Orthorhombic KRbCl2F2 from first principles

This crystal was derived from RbClF (I4/mmm; itself a constructed crystal) by replacing 50% of the Rb by K in an ordered pattern.

Our DFT code relaxed the cell in HSE06, with our DFT code's soft PAW datasets, plane waves to 420 eV, Gaussian smearing of 0.02 eV, and energies, forces and stresses corrected to twice the k-points along each axis by r2SCAN's change. A copy was also relaxed with r2SCAN (our DFT code) and the machine-learned potential SevenNet-l3i5.

Computing times, on virtual CPUs of a shared AMD EPYC server
Method | k-points | One run
HSE06 (our DFT code) | 3×3×3 | 78 s on 1 CPU
r2SCAN (our DFT code) | 5×5×5 | 72 s on 1 CPU
r2SCAN+D4 (our DFT code) | 5×5×5 | 38 s on 1 CPU
mBEEF (VASP) | 5×5×5 | not given
HSE03 (our DFT code) | 3×3×3 | 72 s on 1 CPU
SevenNet-l3i5 | n/a | under 1 s on 1 CPU
One run is the wall time to compute the 12-atom cell from scratch, at fixed geometry with those k-points, plus any analysis of its bands, orbitals and charges, which differs between methods. Semilocal runs correct the energies, forces and stresses of HSE06 (our DFT code) and HSE03 (our DFT code) for a coarse k-mesh, and a single run's time leaves them out.

The HSE06 k-mesh is coarse, which can put its gap about 0.05 eV off.

data_KRbCl2F2
_symmetry_space_group_name_H-M 'Cmcm'
_symmetry_Int_Tables_number 63
_cell_length_a 5.544
_cell_length_b 19.02
_cell_length_c 5.553
_cell_angle_alpha 90
_cell_angle_beta 90
_cell_angle_gamma 90
loop_
_atom_site_label
_atom_site_fract_x
_atom_site_fract_y
_atom_site_fract_z
F1 0 0.0632 0.25
F2 0 0.4315 0.25
Cl1 0 0.1963 0.25
Cl2 0 0.3032 0.25
K1 0 0.0735 0.75
Rb1 0 0.5796 0.25

Band gap (eV): HSE06 gives 4.66, r2SCAN gives 3.27
Formation energy (eV/atom): HSE06 gives −1.859, r2SCAN gives −2.004, SevenNet-l3i5 gives −1.851
Volume per atom (Å³): HSE06 gives 24.40, r2SCAN gives 23.39, SevenNet-l3i5 gives 25.01
Bulk modulus (GPa): SevenNet-l3i5 gives 16
Harmonic-mean electron mass (m_e): r2SCAN gives 1.718

In HSE06 the gap is indirect. LDA in the program VASP disagrees on the harmonic-mean electron mass, giving 1.275 m_e.

At 0 K, HSE06 finds no imaginary vibration at the zone centre. Its HSE06 energy of mixing from RbClF and KClF in the I4/mmm structure is +5 meV/atom.